Relaxed structures from a DFT study of the aqueous equilibrium [BiF2(H2O)5]⁺ + F⁻ ⇌ [BiF3(H2O)4] + H2O

They can include metastable forms and fragments. Learned potentials proposed many of the starting structures.

A dissolved species (1 Bi, 3 F, 6 H and 3 O atoms, singlet), relaxed in B3LYP-D4 in a continuum of water:
13
pbc="F F F"
Bi 0.088 -0.124 0.265
F -0.857 -0.885 2.03
F 1.495 0.795 1.595
F 1.341 -1.867 0.316
O 1.982 0.771 -1.437
O -1.732 -1.822 -0.766
O -1.427 1.984 0.956
H -1.149 2.778 0.47
H 2.871 0.606 -1.082
H -1.752 -2.666 -0.285
H 1.959 0.281 -2.276
H -1.31 2.216 1.892
H -1.509 -2.066 -1.679

A dissolved species (1 Bi, 3 F, 4 H and 2 O atoms, singlet), relaxed in B3LYP-D4 in a continuum of water:
10
pbc="F F F"
Bi 0.731 0.308 -0.372
F 1.149 2.41 -0.332
F -0.067 0.543 1.562
F 2.631 0.012 0.579
O -1.763 0.993 -0.833
O 0.174 -2.152 0.353
H -2.055 1.748 -0.296
H -1.895 1.275 -1.754
H 0.43 -2.335 1.272
H 0.665 -2.801 -0.178

A dissolved species (1 Bi, 3 F, 2 H and 1 O atoms, singlet), relaxed in B3LYP-D4 in a continuum of water:
7
pbc="F F F"
Bi -1.011 0.31 0.347
F -0.819 -1.658 -0.358
F -3.047 0.221 -0.298
F -0.551 1.086 -1.548
O 1.561 0.003 0.312
H 1.845 -0.741 0.87
H 2.021 0.779 0.675

A dissolved species (1 Bi and 3 F atoms, singlet), relaxed in B3LYP-D4 in a continuum of water:
4
pbc="F F F"
Bi -0.782 -0.17 0.429
F 1.113 -0.17 1.317
F -0.018 -1.268 -1.177
F -0.314 1.609 -0.569

A dissolved species (1 Bi, 3 F, 6 H and 3 O atoms, singlet), relaxed in B3LYP-D4 in a continuum of water:
13
pbc="F F F"
Bi 0.176 0.479 0.276
F -0.531 2.076 1.521
F 1.872 0.362 1.582
F 1.29 1.956 -0.808
O -0.822 -1.059 2.262
O -1.708 1.425 -1.416
O 1.755 -1.127 -1.202
H 1.731 -2.035 -0.859
H -1.392 -1.765 1.917
H -1.319 1.677 -2.269
H 1.417 -1.198 -2.11
H -2.352 0.731 -1.635
H -0.116 -1.522 2.74

A dissolved species with 12 outer waters (1 Bi, 3 F, 28 H and 14 O atoms, singlet), relaxed in B3LYP-D4 in a continuum of water:
46
pbc="F F F"
Bi 1.117 0.035 0.415
F 1.243 2.119 -0.439
F -0.454 0.858 1.644
F 2.438 0.691 2.033
O -0.938 -0.65 -0.972
O 0.751 -1.995 1.822
H -1.622 0.079 -0.968
H -0.712 -0.777 -1.931
H 1.536 -2.58 1.631
H -0.054 -2.436 1.448
O -2.724 1.34 -1.068
H -3.394 1.202 -0.353
H -2.2 2.145 -0.831
O 4.788 0.993 0.691
H 4.049 0.959 1.337
H 4.528 1.73 0.088
O 3.731 2.979 -0.945
H 3.905 2.851 -1.89
H 2.793 2.702 -0.818
O -2.828 0.743 -3.743
H -2.869 1.027 -2.798
H -2.802 1.565 -4.256
O -4.472 0.691 0.936
H -4.828 1.421 1.466
H -3.839 0.221 1.536
O -1.079 3.443 -0.484
H -1.042 4.113 -1.183
H -0.191 3.012 -0.491
O 3.493 -1.068 -0.47
H 3.593 -1.118 -1.433
H 4.118 -0.36 -0.154
O -0.578 -0.818 -3.657
H -1.35 -0.216 -3.809
H 0.195 -0.322 -3.968
O -2.551 -0.612 2.41
H -2.394 -1.421 1.878
H -1.804 -0.025 2.146
O -1.625 -2.653 0.712
H -1.469 -2.035 -0.046
H -1.967 -3.478 0.336
O -0.543 -1.556 4.328
H -1.35 -1.234 3.88
H 0.056 -1.737 3.576
O 3.046 -3.23 1.184
H 2.993 -4.058 0.682
H 3.308 -2.543 0.527

A dissolved species with 12 outer waters (1 Bi, 3 F, 26 H and 13 O atoms, singlet), relaxed in B3LYP-D4 in a continuum of water:
43
pbc="F F F"
Bi -2.07 0.906 1.377
F -1.19 0.193 -0.438
F -3.967 0.595 0.322
F -2.107 2.853 0.409
O 0.289 1.432 1.907
H 0.934 0.677 1.972
H 0.73 2.116 1.339
O 3.997 -0.242 0.187
H 3.587 -0.131 -0.716
H 4.529 0.556 0.324
O -0.26 -2.325 -1.022
H -0.546 -1.393 -0.924
H 0.099 -2.542 -0.123
O -2.858 -3.049 -0.225
H -3.477 -2.473 -0.736
H -1.983 -2.93 -0.659
O 0.46 -2.716 1.594
H -0.414 -2.358 1.858
H 1.092 -1.984 1.786
O 0.707 1.671 -1.799
H 0.017 1.143 -1.349
H 1.024 2.29 -1.104
O 1.747 -2.439 -2.865
H 1.02 -2.447 -2.191
H 2.323 -3.179 -2.623
O 2.109 -0.562 2.071
H 2.567 -0.576 2.926
H 2.822 -0.43 1.385
O 1.434 3.317 0.314
H 0.798 4.077 0.354
H 2.311 3.673 0.521
O -4.58 -1.286 -1.437
H -4.366 -0.533 -0.833
H -4.293 -0.994 -2.316
O -2.124 -1.605 1.862
H -2.681 -1.787 2.636
H -2.491 -2.166 1.107
O 2.867 0.021 -2.242
H 2.502 -0.861 -2.49
H 2.075 0.6 -2.111
O -0.63 5.056 0.356
H -1.249 4.288 0.414
H -0.756 5.546 1.182

A dissolved species with 12 outer waters (1 Bi, 3 F, 32 H and 16 O atoms, singlet), relaxed in B3LYP-D4 in a continuum of water:
52
pbc="F F F"
Bi 0.515 0.22 -0.298
F 1.447 2.244 0.013
F 0.569 0.19 1.952
F 2.666 -0.366 -0.267
O -1.477 1.827 -0.18
O -1.485 -1.428 0.349
H -1.8 1.746 0.751
H -2.155 1.461 -0.782
H -2.245 -1.055 0.865
H -1.855 -1.721 -0.515
O 0.609 -1.933 -1.875
H -0.331 -2.105 -2.111
H 0.92 -2.723 -1.352
O 0.235 1.116 -2.72
H 0.573 2.047 -2.733
H 0.827 0.573 -3.303
O 1.595 -2.078 3.013
H 2.334 -2.272 2.395
H 1.241 -1.217 2.694
O -1.719 1.502 2.531
H -1.513 2.398 2.896
H -0.857 1.031 2.471
O 3.443 -2.538 0.946
H 4.407 -2.624 0.99
H 3.257 -1.688 0.468
O -3.534 -0.374 1.812
H -3.788 -0.948 2.551
H -3.004 0.353 2.215
O -0.35 -3.572 1.684
H 0.312 -3.107 2.25
H -0.818 -2.835 1.226
O -2.465 0.682 -2.582
H -1.527 0.905 -2.794
H -3.002 1.091 -3.277
O 1.24 3.598 -2.267
H 1.348 3.249 -1.35
H 0.568 4.293 -2.197
O -0.928 3.971 3.406
H -1.402 4.686 2.954
H -0.037 3.937 2.972
O 1.463 -3.999 -0.36
H 0.787 -3.955 0.361
H 2.265 -3.61 0.055
O -2.127 -1.984 -2.251
H -2.383 -1.061 -2.501
H -2.772 -2.58 -2.658
O 1.747 -0.724 -4.022
H 1.463 -1.304 -3.273
H 2.699 -0.595 -3.898
O 1.529 3.659 2.266
H 2.011 4.472 2.051
H 1.503 3.142 1.425
